Relaxed point defects in BiInO3 (Pna21)

Each is one defect in a periodic cell, named by the atoms that it adds and removes. Nearby atoms may have rearranged, and its site needn't be the most stable one. Unless it was free, the lattice is the bulk crystal's, which may come from another functional.

One In vacancy (Bi16In15O48, net moment 1 μB), relaxed in r2SCAN:
79
Lattice="0 -11.2479 0 5.9652 -5.6239 -8.4355 0 11.2479 16.8711" pbc="T T T"
O 3.197 -11.865 -4.414
Bi 5.559 -5.585 -4.155
Bi 5.599 -11.286 -4.086
O 4.279 -3.944 -2.971
O 4.213 -9.577 -2.87
In 2.906 -11.258 -2.253
O 2.008 -7.503 -2.292
O 4.938 -6.558 -2.284
In 2.931 -5.581 -2.305
O 1.986 -1.959 -2.259
O 4.944 -12.23 -2.2
O 5.664 -9.028 -0.311
O 2.751 -5.015 -0.264
O 5.678 -3.543 -0.274
O 2.655 -10.557 -0.242
Bi 3.389 -8.469 -0.058
Bi 3.311 -2.874 -0.033
Bi 0.341 -6.175 0.33
Bi 0.112 -10.573 0.537
O 4.791 -1.132 1.147
O 4.808 -6.712 1.213
O 1.768 -1.838 1.23
O 1.941 -7.39 1.493
In 0.006 -2.88 1.802
In 3.036 -0.148 1.8
O 4.001 -9.336 1.935
In 3.066 -5.573 1.893
In 5.958 -2.825 1.866
O 0.942 -4.819 1.988
O 3.97 -3.686 1.962
O 1.3 1.041 2.298
Bi 2.414 -8.47 3.501
O 3.32 -0.733 3.847
O 3.254 -6.4 3.903
O 0.24 -2.255 3.876
Bi 2.606 -2.779 4.197
Bi 5.615 0.032 4.21
O 0.599 -7.626 4.298
Bi 5.633 -5.631 4.259
O 4.206 1.673 5.115
O 4.209 -3.96 5.403
O 1.178 1.06 5.446
O 1.189 -4.66 5.571
In 5.936 -2.788 5.981
In 2.989 0.096 5.999
O 5.053 -6.492 6.149
In 3.03 -5.724 6.12
In 0.021 -2.806 6.054
O 1.999 -1.861 6.104
O 4.974 -0.861 6.098
In 5.859 2.798 6.065
In 0.142 2.783 6.21
O 2.283 3.583 6.846
O 5.319 2.18 8.021
O 2.654 -4.987 8.105
O 5.907 -2.988 8.068
O 2.68 0.797 8.053
Bi 0.403 -5.524 8.329
Bi 0.37 -0.004 8.404
Bi 3.47 -2.768 8.536
Bi 3.325 2.771 8.529
O 4.551 4.328 9.517
O 1.854 -1.778 9.716
O 1.809 3.788 9.659
O 4.547 -1.14 9.755
O 4.316 -4.076 10.093
In 0.054 -2.781 10.326
O 0.975 0.869 10.335
In 2.928 5.571 10.294
O 0.996 6.538 10.319
In 2.921 -0.003 10.437
O 3.938 1.856 10.397
O 0.37 -2.171 12.346
O 0.359 3.388 12.31
O 3.184 5.05 12.344
Bi 2.655 2.869 12.696
Bi 2.624 8.468 12.727
O 1.236 1.124 13.849
O 1.217 6.787 13.858
